Relaxed structures: Pa-3 CuS2(100) on I4/mcm Ni2B(101)

4 cells of CuS2(100) on 8 of Ni2B(101), with [011] along [1-1-1]; the film is strained by −0.1% and −4.0% in the plane and +3.1% along its normal. The learned potential PET-MAD placed the film on the substrate, for up to three pairs of terminations. DFT then relaxed up to 6 Å on each side of the interface, with the rest of the substrate held and the rest of the film rigid, and the same atoms of each slab alone.

The interface (56 B, 32 Cu, 112 Ni and 64 S atoms), relaxed in r2SCAN+rVV10:
264
Lattice="-8.1275 0 0 -0.2665 -15.6677 0 0 0 35.84" pbc="T T F"
Ni -6.404 -12.117 6.97
Ni -2.34 -12.117 6.97
Ni -5.322 -8.2 6.97
Ni -1.258 -8.2 6.97
Ni -4.239 -4.283 6.97
Ni -0.175 -4.283 6.97
Ni -7.22 -0.366 6.97
Ni -3.156 -0.366 6.97
B -6.493 -14.209 7.212
B -2.429 -14.209 7.212
B -5.41 -10.293 7.212
B -1.347 -10.293 7.212
B -4.328 -6.376 7.212
B -0.264 -6.376 7.212
B -7.309 -2.459 7.212
B -3.245 -2.459 7.212
Ni -4.42 -13.761 7.367
Ni -0.356 -13.761 7.367
Ni -7.401 -9.845 7.367
Ni -3.337 -9.845 7.367
Ni -6.318 -5.928 7.367
Ni -2.254 -5.928 7.367
Ni -5.236 -2.011 7.367
Ni -1.172 -2.011 7.367
Ni -5.538 -15.568 8.44
Ni -1.475 -15.568 8.44
Ni -4.456 -11.651 8.44
Ni -0.392 -11.651 8.44
Ni -7.437 -7.734 8.44
Ni -3.373 -7.734 8.44
Ni -6.354 -3.817 8.44
Ni -2.291 -3.817 8.44
B -7.581 -15.037 8.703
B -3.518 -15.037 8.703
B -6.499 -11.12 8.703
B -2.435 -11.12 8.703
B -5.416 -7.203 8.703
B -1.353 -7.203 8.703
B -4.334 -3.286 8.703
B -0.27 -3.286 8.703
Ni -6.541 -13.233 9.032
Ni -2.477 -13.233 9.032
Ni -5.458 -9.317 9.032
Ni -1.395 -9.317 9.032
Ni -4.376 -5.4 9.032
Ni -0.312 -5.4 9.032
Ni -7.357 -1.483 9.032
Ni -3.293 -1.483 9.032
Ni -4.541 -13.782 10.082
Ni -0.477 -13.782 10.082
Ni -7.522 -9.865 10.082
Ni -3.458 -9.865 10.082
Ni -6.439 -5.948 10.082
Ni -2.376 -5.948 10.082
Ni -5.357 -2.031 10.082
Ni -1.293 -2.031 10.082
B -7.582 -11.954 10.321
B -3.518 -11.954 10.321
B -6.499 -8.037 10.321
B -2.435 -8.037 10.321
B -5.416 -4.12 10.321
B -1.353 -4.12 10.321
B -4.334 -0.203 10.321
B -0.27 -0.203 10.321
Ni -6.628 -15.374 10.583
Ni -2.564 -15.374 10.583
Ni -5.545 -11.457 10.583
Ni -1.481 -11.457 10.583
Ni -4.463 -7.54 10.583
Ni -0.399 -7.54 10.583
Ni -7.444 -3.623 10.583
Ni -3.38 -3.623 10.583
Ni -6.637 -13.289 11.664
Ni -2.573 -13.289 11.664
Ni -5.554 -9.372 11.664
Ni -1.491 -9.372 11.664
Ni -4.472 -5.455 11.664
Ni -0.408 -5.455 11.664
Ni -7.453 -1.538 11.664
Ni -3.389 -1.538 11.664
B -4.605 -12.784 11.925
B -0.541 -12.784 11.925
B -7.586 -8.867 11.925
B -3.522 -8.867 11.925
B -6.504 -4.95 11.925
B -2.44 -4.95 11.925
B -5.421 -1.033 11.925
B -1.357 -1.033 11.925
Ni -4.66 -14.877 12.186
Ni -0.596 -14.877 12.186
Ni -7.641 -10.96 12.186
Ni -3.577 -10.96 12.186
Ni -6.558 -7.043 12.186
Ni -2.494 -7.043 12.186
Ni -5.476 -3.126 12.186
Ni -1.412 -3.126 12.186
Ni -6.726 -15.445 13.264
Ni -2.65 -15.428 13.257
Ni -5.638 -11.526 13.264
Ni -1.567 -11.518 13.278
Ni -4.552 -7.596 13.263
Ni -0.487 -7.612 13.282
Ni -7.528 -3.685 13.268
Ni -3.468 -3.683 13.276
B -5.693 -13.603 13.475
B -1.619 -13.599 13.509
B -4.596 -9.685 13.474
B -0.537 -9.692 13.523
B -7.579 -5.777 13.499
B -3.52 -5.76 13.51
B -6.5 -1.861 13.511
B -2.437 -1.851 13.497
Ni -7.723 -13.116 13.783
Ni -3.645 -13.109 13.776
Ni -6.636 -9.207 13.786
Ni -2.55 -9.195 13.794
Ni -5.545 -5.269 13.798
Ni -1.475 -5.276 13.791
Ni -4.466 -1.365 13.788
Ni -0.398 -1.36 13.792
Ni -4.794 -14.933 14.801
Ni -3.679 -11.027 14.804
Ni -6.664 -7.13 14.836
Ni -2.586 -7.103 14.811
Ni -1.508 -3.193 14.834
Ni -0.699 -14.935 14.861
Ni -7.747 -11.03 14.867
Ni -5.563 -3.182 14.872
B -2.716 -14.414 15.129
B -5.746 -10.547 15.145
B -4.598 -6.59 15.139
B -6.822 -14.483 15.153
B -1.635 -10.512 15.163
B -0.531 -6.619 15.153
B -7.563 -2.69 15.156
B -3.524 -2.674 15.171
Ni -4.627 -8.775 15.332
Ni -5.795 -12.679 15.351
Ni -1.624 -12.64 15.412
Ni -0.578 -8.736 15.437
Ni -7.594 -4.838 15.378
Ni -3.558 -4.782 15.417
Ni -6.546 -0.884 15.408
Ni -2.465 -0.887 15.357
B -3.747 -15.221 16.465
Ni -3.727 -13.163 16.506
B -2.701 -11.344 16.498
B -5.631 -7.396 16.494
B -1.605 -7.41 16.533
B -0.446 -3.518 16.464
B -7.854 -15.289 16.577
B -6.778 -11.337 16.622
Ni -5.563 -5.364 16.622
Ni -1.515 -5.391 16.574
B -4.55 -3.477 16.59
Ni -4.492 -1.399 16.576
Ni -0.43 -1.435 16.604
Ni -6.681 -9.305 16.698
Ni -2.599 -9.267 16.802
Ni -7.783 -13.294 16.868
Ni -5.763 -14.809 17.009
Ni -1.789 -14.766 16.971
Ni -0.692 -10.886 17.026
Ni -4.646 -10.822 16.998
Ni -3.567 -6.904 16.963
Ni -6.599 -3.095 17.024
Ni -2.518 -3.052 17.029
Ni -7.705 -6.975 17.066
S -5.712 -12.639 17.674
S -4.666 -8.678 17.672
S -1.538 -1.616 18.446
S -0.823 -12.366 18.587
S -6.307 -5.696 18.64
S -1.516 -4.564 18.565
Cu -4.409 -2.834 18.64
S -7.373 -8.457 18.712
S -5.016 -0.453 18.724
S -2.212 -9.483 18.987
S -2.161 -15.301 19.06
S -6.449 -3.613 19.177
Cu -0.385 -6.471 19.406
Cu -8.241 -14.284 19.507
Cu -4.274 -6.415 19.54
Cu -8.241 -10.372 19.579
Cu -4.186 -10.541 19.719
Cu -4.101 -14.415 19.755
S -3.186 -4.393 19.797
Cu -8.037 -2.256 19.808
S -3.015 -12.469 19.905
S -2.339 -7.622 19.898
S -6.752 -0.432 19.959
S -6.249 -11.342 20.152
S -0.114 -5.614 21.586
S -8.335 -13.485 21.707
S -5.079 -6.451 21.744
S -4.045 -1.659 21.73
S -5.119 -14.263 21.762
S -0.993 -10.348 21.791
S -4.237 -9.492 21.818
S -0.907 -2.524 21.785
Cu -2.259 -12.339 22.225
Cu -6.282 -12.259 22.302
Cu -2.18 -8.377 22.312
Cu -2.132 -4.499 22.289
Cu -6.061 -0.587 22.346
Cu -6.208 -8.38 22.505
Cu -6.195 -4.538 22.468
Cu -2.062 -0.618 22.498
S -8.242 -7.283 22.762
S -8.372 -15.14 22.872
S -3.421 -14.289 22.9
S -3.362 -6.43 22.876
S -4.109 -3.337 22.851
S -7.325 -2.576 22.919
S -4.212 -11.155 22.975
S -7.479 -10.354 22.991
S -6.306 -13.152 24.709
S -1.403 -12.325 24.709
S -2.176 -9.235 24.709
S -5.4 -8.408 24.709
S -6.173 -5.318 24.709
S -1.27 -4.491 24.709
S -2.043 -1.401 24.709
S -5.267 -0.574 24.709
Cu -8.359 -14.261 25.326
Cu -4.32 -14.287 25.335
Cu -0.189 -10.37 25.335
Cu -4.229 -10.344 25.326
Cu -4.186 -6.453 25.335
Cu -8.226 -6.427 25.326
Cu -4.096 -2.51 25.326
Cu -0.056 -2.536 25.335
S -2.302 -15.402 25.849
S -6.299 -11.485 25.849
S -2.169 -7.568 25.849
S -6.166 -3.651 25.849
S -3.083 -12.309 25.855
S -7.08 -8.392 25.855
S -2.95 -4.475 25.855
S -6.947 -0.558 25.855
S -5.108 -14.316 27.81
S -8.322 -13.482 27.761
S -0.978 -10.4 27.81
S -4.192 -9.565 27.761
S -4.975 -6.483 27.81
S -8.189 -5.648 27.761
S -0.845 -2.566 27.81
S -4.059 -1.731 27.761
Cu -2.275 -12.415 28.081
Cu -6.19 -12.278 28.073
Cu -6.272 -8.498 28.081
Cu -2.06 -8.361 28.073
Cu -2.142 -4.581 28.081
Cu -6.057 -4.444 28.073
Cu -6.139 -0.664 28.081
Cu -1.927 -0.527 28.073
S -8.306 -15.176 28.864
S -3.373 -14.361 28.898
S -4.176 -11.259 28.864
S -7.37 -10.444 28.898
S -8.173 -7.342 28.864
S -3.24 -6.527 28.898
S -4.042 -3.425 28.864
S -7.237 -2.61 28.898

The strained slab of Pa-3 CuS2(100) alone (32 Cu and 64 S atoms), relaxed in r2SCAN+rVV10:
96
Lattice="-8.1275 0 0 -0.2665 -15.6677 0 0 0 24" pbc="T T F"
S -1.267 -12.43 6.94
S -5.264 -8.513 6.94
S -1.133 -4.596 6.94
S -5.13 -0.679 6.94
S -6.225 -13.269 6.984
S -2.095 -9.352 6.984
S -6.091 -5.435 6.984
S -1.961 -1.518 6.985
Cu -4.298 -14.403 7.728
Cu -8.252 -14.284 7.728
Cu -8.295 -10.486 7.728
Cu -4.122 -10.367 7.729
Cu -4.165 -6.569 7.728
Cu -8.119 -6.45 7.729
Cu -8.162 -2.653 7.728
Cu -3.988 -2.533 7.729
S -3.013 -12.4 8.019
S -7.01 -8.483 8.019
S -2.879 -4.566 8.019
S -6.877 -0.649 8.018
S -2.227 -15.496 8.094
S -6.224 -11.579 8.094
S -2.094 -7.662 8.094
S -6.091 -3.745 8.094
S -5.111 -14.324 9.976
S -8.325 -13.489 9.99
S -0.98 -10.407 9.976
S -4.195 -9.572 9.99
S -4.978 -6.49 9.976
S -8.192 -5.655 9.99
S -0.847 -2.573 9.976
S -4.061 -1.738 9.99
Cu -6.266 -12.364 10.531
Cu -2.215 -12.373 10.521
Cu -6.212 -8.456 10.521
Cu -2.135 -8.448 10.531
Cu -6.133 -4.53 10.531
Cu -2.082 -4.539 10.521
Cu -6.079 -0.622 10.522
Cu -2.002 -0.614 10.531
S -8.343 -15.153 11.126
S -3.438 -14.326 11.125
S -4.213 -11.236 11.126
S -7.435 -10.409 11.125
S -8.21 -7.319 11.126
S -3.304 -6.492 11.125
S -4.079 -3.403 11.126
S -7.302 -2.575 11.125
S -6.273 -13.198 12.88
S -1.369 -12.371 12.879
S -2.143 -9.281 12.88
S -5.367 -8.454 12.879
S -6.14 -5.364 12.88
S -1.236 -4.537 12.879
S -2.01 -1.447 12.88
S -5.233 -0.62 12.879
Cu -8.326 -14.307 13.496
Cu -4.287 -14.333 13.505
Cu -8.284 -10.416 13.505
Cu -4.196 -10.39 13.496
Cu -8.193 -6.473 13.496
Cu -4.153 -6.499 13.505
Cu -8.15 -2.583 13.505
Cu -4.062 -2.556 13.496
S -2.269 -15.448 14.019
S -3.05 -12.355 14.025
S -6.266 -11.531 14.019
S -7.047 -8.438 14.025
S -2.135 -7.614 14.019
S -2.917 -4.521 14.025
S -6.133 -3.697 14.019
S -6.914 -0.605 14.025
S -8.289 -13.528 15.931
S -4.159 -9.611 15.931
S -8.156 -5.694 15.931
S -4.025 -1.777 15.931
S -5.075 -14.363 15.98
S -0.945 -10.446 15.98
S -4.942 -6.529 15.98
S -0.811 -2.612 15.98
Cu -6.157 -12.324 16.243
Cu -2.027 -8.407 16.243
Cu -6.024 -4.49 16.243
Cu -1.893 -0.573 16.243
Cu -2.242 -12.461 16.251
Cu -6.239 -8.544 16.251
Cu -2.109 -4.627 16.251
Cu -6.106 -0.71 16.251
S -8.273 -15.222 17.034
S -4.142 -11.305 17.034
S -8.139 -7.388 17.034
S -4.009 -3.471 17.034
S -3.34 -14.407 17.068
S -7.337 -10.49 17.068
S -3.207 -6.573 17.068
S -7.204 -2.656 17.068
